Relaxed structures: Fm-3m ZrO2(111) on P63/mmc K3P(0001)

7 cells of ZrO2(111) on 3 of K3P(0001), with [12-3] along [1-100]; the film is strained by +2.8% and +2.8% in the plane and −2.7% along its normal. The learned potential PET-MAD placed the film on the substrate, for up to three pairs of terminations. DFT then relaxed up to 6 Å on each side of the interface, with the rest of the substrate held and the rest of the film rigid, and the same atoms of each slab alone.

The interface (45 K, 98 O, 15 P and 49 Zr atoms), relaxed in r2SCAN+rVV10:
207
Lattice="0 9.7718 0 -8.4627 -4.8859 0 0 0 60.48" pbc="T T F"
K -8.454 -1.627 7.933
K -5.633 3.259 7.933
K -2.812 8.145 7.933
K -5.633 -0.002 9.676
P -2.825 1.619 9.692
K -8.454 4.884 9.676
K -2.812 4.884 9.676
P -5.646 6.505 9.692
P -0.004 6.505 9.692
K -5.643 3.255 11.385
K -0.001 3.255 11.385
K -2.822 8.141 11.385
K -5.642 -3.257 13.015
K -2.821 1.629 13.015
K 0 6.515 13.015
P -2.821 -1.629 14.698
K -5.642 0 14.698
K 0 0 14.698
P -5.642 3.257 14.698
P 0 3.257 14.698
K -2.821 4.886 14.698
K -5.642 -3.257 16.381
K -2.821 1.629 16.381
K 0 6.515 16.381
K -2.821 -1.629 17.998
K -5.642 3.257 17.998
K 0 3.257 17.998
P -5.642 -3.257 19.682
K -5.642 0 19.682
K 0 0 19.682
P -2.821 1.629 19.682
K -2.821 4.886 19.682
P 0 6.515 19.682
K -2.821 -1.629 21.365
K -5.642 3.257 21.365
K 0 3.257 21.365
K -5.642 -3.257 22.982
K -2.821 1.629 22.982
K 0 6.515 22.982
P -2.821 -1.629 24.665
K -5.642 0 24.665
K 0 0 24.665
P -5.642 3.257 24.665
P 0 3.257 24.665
K -2.821 4.886 24.665
K -5.642 -3.257 26.349
K -2.821 1.629 26.349
K 0 6.515 26.349
K -8.184 -1.774 28.16
K -2.836 -1.317 28.16
K -5.906 3.087 28.16
K -2.821 4.884 28.536
P -2.835 1.771 29.611
P -0.121 6.432 29.612
P -5.515 6.451 29.612
K -5.644 -0.002 30.499
K -0.002 -0.002 30.468
K -0.851 3.694 31.447
K -4.836 3.772 31.448
K -2.781 7.18 31.448
O -8.352 -2.402 33.711
O -2.217 -1.152 33.711
O -6.366 3.538 33.709
O -3.09 2.95 33.927
O -1.019 5.614 33.927
O -4.362 6.071 33.923
O -5.646 -0.005 33.966
Zr -4.04 -1.314 34.699
Zr -7.584 -0.741 34.698
Zr -1.549 1.7 34.689
Zr -5.313 2.042 34.698
Zr -6.212 5.367 34.687
Zr -0.71 7.573 34.689
Zr -2.824 4.879 34.786
O -0.005 9.766 35.18
O -6.111 -2.207 35.277
O -3.506 0.689 35.278
O -7.317 1.503 35.278
O -1.16 3.559 35.529
O -4.8 4.1 35.529
O -2.515 6.981 35.527
O -4.14 -1.325 36.774
O -7.54 -0.648 36.772
O -1.576 1.401 36.807
O -5.255 1.959 36.774
O -6.462 5.539 36.805
O -0.438 7.703 36.806
O -2.825 4.881 36.906
Zr -0.003 9.768 37.427
Zr -6.075 -2.077 37.515
Zr -3.637 0.661 37.515
Zr -7.226 1.402 37.515
Zr -1.253 3.459 37.599
Zr -4.844 4.229 37.599
Zr -2.382 6.957 37.598
O -8.054 -2.761 38.194
O -2.054 -0.71 38.195
O -3.235 2.767 38.204
O -6.832 3.459 38.193
O -0.789 5.585 38.203
O -4.452 6.294 38.204
O -5.647 -0.004 38.268
O -6.051 -2.096 39.695
O -0.006 -0.003 39.695
O -3.633 0.695 39.695
O -7.26 1.393 39.695
O -1.215 3.487 39.695
O -4.842 4.185 39.695
O -2.424 6.977 39.695
Zr -8.065 -2.794 40.388
Zr -2.02 -0.7 40.388
Zr -5.647 -0.002 40.388
Zr -3.229 2.79 40.388
Zr -6.856 3.488 40.388
Zr -0.811 5.582 40.388
Zr -4.438 6.28 40.388
O -4.036 -1.399 41.081
O -7.663 -0.701 41.081
O -1.618 1.393 41.081
O -5.245 2.091 41.081
O -2.827 4.883 41.081
O -6.454 5.581 41.081
O -0.409 7.675 41.081
O -8.066 -2.794 42.55
O -2.021 -0.701 42.55
O -5.648 -0.002 42.55
O -3.23 2.789 42.55
O -6.857 3.487 42.55
O -0.812 5.581 42.55
O -4.439 6.279 42.55
Zr -4.035 -1.398 43.242
Zr -7.662 -0.7 43.242
Zr -1.617 1.394 43.242
Zr -5.244 2.092 43.242
Zr -2.826 4.884 43.242
Zr -6.453 5.582 43.242
Zr -0.408 7.676 43.242
O -6.051 -2.097 43.935
O -0.006 -0.003 43.935
O -3.633 0.695 43.935
O -7.26 1.393 43.935
O -1.215 3.487 43.935
O -4.842 4.185 43.935
O -2.424 6.977 43.935
O -4.036 -1.399 45.404
O -7.663 -0.701 45.404
O -1.618 1.393 45.404
O -5.245 2.091 45.404
O -2.827 4.883 45.404
O -6.454 5.581 45.404
O -0.409 7.675 45.404
Zr -6.05 -2.096 46.097
Zr -0.005 -0.002 46.097
Zr -3.632 0.696 46.097
Zr -7.259 1.394 46.097
Zr -1.214 3.488 46.097
Zr -4.841 4.186 46.097
Zr -2.423 6.978 46.097
O -8.066 -2.795 46.79
O -2.021 -0.701 46.79
O -5.648 -0.003 46.79
O -3.23 2.789 46.79
O -6.857 3.487 46.79
O -0.812 5.581 46.79
O -4.439 6.279 46.79
O -6.05 -2.098 48.264
O -3.632 0.694 48.264
O -7.259 1.392 48.264
O -1.214 3.486 48.264
O -4.841 4.184 48.264
O -2.423 6.975 48.264
O -0.005 9.768 48.264
Zr -8.076 -2.795 48.952
Zr -2.031 -0.701 48.952
Zr -5.658 -0.003 48.952
Zr -3.24 2.789 48.952
Zr -6.867 3.487 48.952
Zr -0.822 5.581 48.952
Zr -4.449 6.279 48.952
O -4.035 -1.401 49.658
O -7.662 -0.703 49.658
O -1.618 1.391 49.658
O -5.245 2.089 49.658
O -2.827 4.881 49.658
O -6.453 5.579 49.658
O -0.409 7.673 49.658
O -8.066 -2.796 51.057
O -2.021 -0.702 51.057
O -5.648 -0.004 51.057
O -3.23 2.788 51.057
O -6.857 3.486 51.057
O -0.812 5.58 51.057
O -4.439 6.278 51.057
Zr -4.041 -1.41 51.754
Zr -7.668 -0.712 51.754
Zr -1.623 1.382 51.754
Zr -5.25 2.08 51.754
Zr -2.832 4.872 51.754
Zr -6.459 5.57 51.754
Zr -0.414 7.664 51.754
O -6.051 -2.096 52.486
O -0.006 -0.002 52.486
O -3.633 0.696 52.486
O -7.26 1.394 52.486
O -1.215 3.488 52.486
O -4.842 4.186 52.486
O -2.424 6.978 52.486

The strained slab of Fm-3m ZrO2(111) alone (98 O and 49 Zr atoms), relaxed in r2SCAN+rVV10:
147
Lattice="0 9.7718 0 -8.4627 -4.8859 0 0 0 32" pbc="T T F"
O -5.27 0.124 6.705
O -6.936 3.096 6.705
O -3.529 3.053 6.704
O -8.065 -2.796 6.808
O -1.942 -0.72 6.814
O -0.867 5.522 6.814
O -4.462 6.355 6.814
Zr -5.245 2.091 7.409
Zr -3.965 -1.247 7.528
Zr -2.994 4.867 7.528
Zr -0.313 7.537 7.528
Zr -7.952 -0.763 7.622
Zr -1.42 1.172 7.622
Zr -6.362 5.861 7.622
O -6.079 -1.956 8.217
O -1.324 3.391 8.216
O -8.332 4.836 8.217
O -3.426 0.784 8.279
O -7.285 1.168 8.279
O -5.023 4.319 8.279
O -2.424 6.976 8.285
O -4.069 -1.331 9.63
O -5.245 2.091 9.581
O -2.869 4.82 9.63
O -0.333 7.669 9.63
O -7.772 -0.798 9.713
O -1.481 1.347 9.713
O -6.482 5.723 9.713
Zr -3.654 0.695 10.347
Zr -7.249 1.41 10.347
Zr -4.832 4.167 10.347
Zr -2.424 6.977 10.335
Zr -6.06 -2.068 10.399
Zr -1.236 3.463 10.399
Zr -8.438 4.876 10.399
O -2.01 -0.736 11.038
O -5.66 0.026 11.047
O -3.249 2.763 11.047
O -6.825 3.483 11.047
O -0.847 5.589 11.038
O -4.414 6.305 11.038
O -8.066 -2.795 11.139
O -6.051 -2.097 12.532
O -0.006 -0.003 12.532
O -3.633 0.695 12.532
O -7.26 1.393 12.532
O -1.215 3.487 12.532
O -4.842 4.185 12.532
O -2.424 6.977 12.532
Zr -8.066 -2.795 13.225
Zr -2.021 -0.701 13.225
Zr -5.648 -0.003 13.225
Zr -3.23 2.789 13.225
Zr -6.857 3.487 13.225
Zr -0.812 5.581 13.225
Zr -4.439 6.279 13.225
O -4.036 -1.399 13.918
O -7.663 -0.701 13.918
O -1.619 1.393 13.918
O -5.245 2.091 13.918
O -2.828 4.883 13.918
O -6.454 5.581 13.918
O -0.41 7.675 13.918
O -8.066 -2.795 15.387
O -2.021 -0.701 15.387
O -5.648 -0.003 15.387
O -3.23 2.789 15.387
O -6.857 3.487 15.387
O -0.812 5.581 15.387
O -4.439 6.279 15.387
Zr -4.036 -1.399 16.08
Zr -7.663 -0.701 16.08
Zr -1.618 1.393 16.08
Zr -5.245 2.091 16.08
Zr -2.827 4.883 16.08
Zr -6.454 5.581 16.08
Zr -0.409 7.675 16.08
O -6.051 -2.097 16.773
O -0.007 -0.003 16.773
O -3.633 0.695 16.773
O -7.26 1.393 16.773
O -1.216 3.487 16.773
O -4.842 4.185 16.773
O -2.425 6.977 16.773
O -4.036 -1.399 18.242
O -7.663 -0.701 18.242
O -1.618 1.393 18.242
O -5.245 2.091 18.242
O -2.827 4.883 18.242
O -6.454 5.581 18.242
O -0.409 7.675 18.242
Zr -6.051 -2.097 18.935
Zr -0.006 -0.003 18.935
Zr -3.633 0.695 18.935
Zr -7.26 1.393 18.935
Zr -1.215 3.487 18.935
Zr -4.842 4.185 18.935
Zr -2.424 6.977 18.935
O -8.066 -2.795 19.628
O -2.022 -0.701 19.628
O -5.648 -0.003 19.628
O -3.23 2.789 19.628
O -6.857 3.487 19.628
O -0.813 5.581 19.628
O -4.439 6.279 19.628
O -6.051 -2.099 21.102
O -3.633 0.693 21.102
O -7.26 1.391 21.102
O -1.215 3.485 21.102
O -4.842 4.183 21.102
O -2.424 6.975 21.102
O -0.006 9.767 21.102
Zr -8.076 -2.795 21.79
Zr -2.031 -0.701 21.79
Zr -5.658 -0.003 21.79
Zr -3.24 2.789 21.79
Zr -6.867 3.487 21.79
Zr -0.823 5.581 21.79
Zr -4.449 6.279 21.79
O -4.036 -1.401 22.495
O -7.663 -0.703 22.495
O -1.618 1.391 22.495
O -5.245 2.089 22.495
O -2.827 4.881 22.495
O -6.454 5.579 22.495
O -0.409 7.673 22.495
O -8.066 -2.796 23.895
O -2.022 -0.702 23.895
O -5.649 -0.004 23.895
O -3.231 2.788 23.895
O -6.857 3.486 23.895
O -0.813 5.58 23.895
O -4.44 6.278 23.895
Zr -4.042 -1.411 24.591
Zr -7.668 -0.713 24.591
Zr -1.624 1.381 24.591
Zr -5.25 2.079 24.591
Zr -2.833 4.871 24.591
Zr -6.459 5.569 24.591
Zr -0.415 7.663 24.591
O -6.051 -2.097 25.324
O -0.006 -0.003 25.324
O -3.633 0.695 25.324
O -7.26 1.393 25.324
O -1.215 3.487 25.324
O -4.842 4.185 25.324
O -2.424 6.977 25.324
